Relaxed crystal structures

Th2PdSi3 (Fmmm), relaxed in r2SCAN:
{"group": "Fmmm", "cell": {"a": 8.231, "b": 8.591, "c": 14.184}, "sites": [["Th", "8f", 0.25, 0.25, 0.25], ["Th", "8h", 0, 0.2424, 0], ["Pd", "8i", 0, 0, 0.335], ["Si", "8i", 0, 0, 0.1674], ["Si", "16n", 0.249, 0, 0.0832]]}

ThMg2Si2 (P4/mmm), relaxed in r2SCAN:
{"group": "P4/mmm", "cell": {"a": 4.212, "c": 5.829}, "sites": [["Th", "1a", 0, 0, 0], ["Mg", "2e", 0, 0.5, 0.5], ["Si", "2h", 0.5, 0.5, 0.1995]]}

Th2AlSi2 (Immm), relaxed in r2SCAN:
{"group": "Immm", "cell": {"a": 4.133, "b": 5.926, "c": 9.124}, "sites": [["Th", "4i", 0, 0, 0.2841], ["Al", "2b", 0, 0.5, 0.5], ["Si", "4g", 0, 0.2912, 0]]}

Th2NiSi2 (C2/m), relaxed in r2SCAN:
{"group": "C2/m", "cell": {"a": 10.856, "b": 4.078, "c": 10.511, "beta": 112.44}, "sites": [["Th", "4i", 0.091, 0, 0.4008], ["Th", "4i", 0.3032, 0, 0.8612], ["Ni", "4i", 0.4305, 0, 0.1802], ["Si", "4i", 0.0395, 0, 0.9077], ["Si", "4i", 0.3539, 0, 0.3598]]}

Th2NiSi2 (C2/m), relaxed in r2SCAN:
{"group": "C2/m", "cell": {"a": 10.862, "b": 4.171, "c": 10.42, "beta": 117.75}, "sites": [["Th", "4i", -0.0025, 0, 0.3373], ["Th", "4i", 0.1876, 0, 0.1088], ["Ni", "4i", 0.2916, 0, 0.657], ["Si", "4i", 0.3193, 0, 0.4353], ["Si", "4i", 0.4838, 0, 0.1236]]}

CaTh4Pd15 (P4/mmm), relaxed in r2SCAN:
{"group": "P4/mmm", "cell": {"a": 4.178, "c": 20.791}, "sites": [["Ca", "1a", 0, 0, 0], ["Th", "2g", 0, 0, 0.1928], ["Th", "2g", 0, 0, 0.3979], ["Pd", "1c", 0.5, 0.5, 0], ["Pd", "2e", 0, 0.5, 0.5], ["Pd", "2h", 0.5, 0.5, 0.2008], ["Pd", "2h", 0.5, 0.5, 0.4003], ["Pd", "4i", 0, 0.5, 0.0996], ["Pd", "4i", 0, 0.5, 0.2994]]}

Th3Pd2Ge4 (C2/m), relaxed in r2SCAN:
{"group": "C2/m", "cell": {"a": 11.044, "b": 4.378, "c": 8.4, "beta": 102.8}, "sites": [["Th", "2a", 0, 0, 0], ["Th", "4i", 0.3366, 0, 0.3318], ["Pd", "4i", 0.3944, 0, 0.7216], ["Ge", "4i", 0.0646, 0, 0.395], ["Ge", "4i", 0.2789, 0, 0.9418]]}

Th3Pd2Si4 (C2/m), relaxed in r2SCAN:
{"group": "C2/m", "cell": {"a": 11.019, "b": 4.22, "c": 8.304, "beta": 101.01}, "sites": [["Th", "2a", 0, 0, 0], ["Th", "4i", 0.3362, 0, 0.3315], ["Pd", "4i", 0.3896, 0, 0.7215], ["Si", "4i", 0.0578, 0, 0.3924], ["Si", "4i", 0.2783, 0, 0.9443]]}

ThMg2Si2 (P-3m1), relaxed in r2SCAN:
{"group": "P-3m1", "cell": {"a": 4.398, "c": 7.086}, "sites": [["Th", "1a", 0, 0, 0], ["Mg", "2d", "1/3", "2/3", 0.632], ["Si", "2d", "1/3", "2/3", 0.238]]}

Th2AlSi2 (P4/mbm), relaxed in r2SCAN:
{"group": "P4/mbm", "cell": {"a": 7.015, "c": 4.537}, "sites": [["Th", "4h", 0.1809, 0.6809, 0.5], ["Al", "2a", 0, 0, 0], ["Si", "4g", 0.3791, 0.8791, 0]]}
